Relaxed surfaces of Ba2HgSe2 (Cmcm)

Miller indices refer to the conventional cell with roughly a = 9.3 Å, b = 9.3 Å, c = 25.0 Å. A slab's termination, or an adsorbate's site, needn't be the most stable one. Unless it was free, the lattice is the bulk crystal's, which may come from another functional.

A (001) slab (12 Ba, 6 Hg and 12 Se atoms), relaxed in r2SCAN with the first 15 atoms held:
30
Lattice="6.5728 0 0 -0.0297 6.5727 0 0 0 37.9519" pbc="T T F"
Ba 4.912 4.934 14.134
Ba 1.631 1.639 14.207
Se 4.916 1.65 14.171
Se 1.627 4.923 14.171
Se 4.917 4.939 17.396
Se 1.615 1.623 17.51
Ba 4.909 1.65 17.486
Ba 1.628 4.917 17.486
Hg 2.815 2.827 20.441
Hg 6.116 3.797 20.441
Hg 3.77 6.133 20.441
Se 1.615 1.623 23.373
Ba 4.909 1.65 23.397
Ba 1.628 4.917 23.397
Se 4.917 4.939 23.487
Hg 2.648 0.324 7.83
Hg 0.312 2.649 7.83
Hg 3.53 3.546 7.934
Se 4.923 4.945 10.833
Se 1.64 1.647 10.947
Ba 4.919 1.646 10.863
Ba 1.623 4.926 10.863
Ba 1.635 1.642 26.696
Se 4.919 1.647 26.704
Se 1.625 4.927 26.704
Ba 4.911 4.933 26.746
Se 1.634 1.641 29.996
Ba 4.921 1.644 29.979
Ba 1.622 4.928 29.979
Se 4.907 4.93 30.044

A (001) slab (24 Ba, 12 Hg and 24 Se atoms), relaxed in r2SCAN:
60
Lattice="6.5728 0 0 0.0594 13.1454 0 0 0 40.8829" pbc="T T F"
Hg 2.572 12.71 7.809
Hg 0.285 10.433 7.861
Hg 3.547 9.649 7.951
Se 4.998 8.199 10.834
Ba 1.685 1.643 10.871
Se 4.971 1.627 10.851
Se 1.692 4.916 10.887
Ba 4.978 4.903 10.891
Ba 1.701 8.185 10.883
Se 1.722 11.477 10.948
Ba 5.005 11.506 10.902
Ba 4.969 1.627 14.142
Ba 4.994 8.202 14.141
Se 1.684 1.631 14.176
Ba 1.691 4.915 14.179
Se 4.976 4.915 14.174
Se 1.709 8.205 14.178
Ba 1.72 11.491 14.216
Se 5.006 11.485 14.193
Se 4.973 1.623 17.408
Se 4.999 8.196 17.403
Ba 1.686 1.645 17.49
Se 1.672 4.935 17.491
Ba 4.966 4.911 17.488
Ba 1.712 8.212 17.493
Se 1.703 11.508 17.515
Ba 4.997 11.483 17.505
Hg 3.799 0.449 20.445
Hg 6.189 2.74 20.437
Hg 2.883 3.757 20.436
Hg 3.829 7.022 20.438
Hg 6.219 9.313 20.446
Hg 2.912 10.33 20.447
Ba 1.682 1.639 23.39
Se 1.673 4.935 23.368
Ba 4.967 4.911 23.378
Ba 1.715 8.218 23.393
Se 1.702 11.508 23.392
Ba 4.996 11.484 23.395
Se 4.97 1.623 23.48
Se 5.002 8.196 23.475
Se 1.679 1.632 26.705
Ba 4.965 1.629 26.742
Ba 1.691 4.918 26.667
Se 4.976 4.912 26.69
Se 1.713 8.203 26.707
Ba 4.999 8.199 26.74
Ba 1.721 11.488 26.704
Se 5.006 11.488 26.709
Se 1.693 4.905 29.935
Ba 1.672 1.612 30
Se 4.968 1.627 30.049
Ba 4.975 4.934 29.981
Ba 1.715 8.215 30.012
Se 5 8.2 30.032
Se 1.722 11.488 29.995
Ba 5.008 11.476 29.992
Hg 3.517 3.077 32.932
Hg 0.256 3.86 33.022
Hg 2.542 6.138 33.074
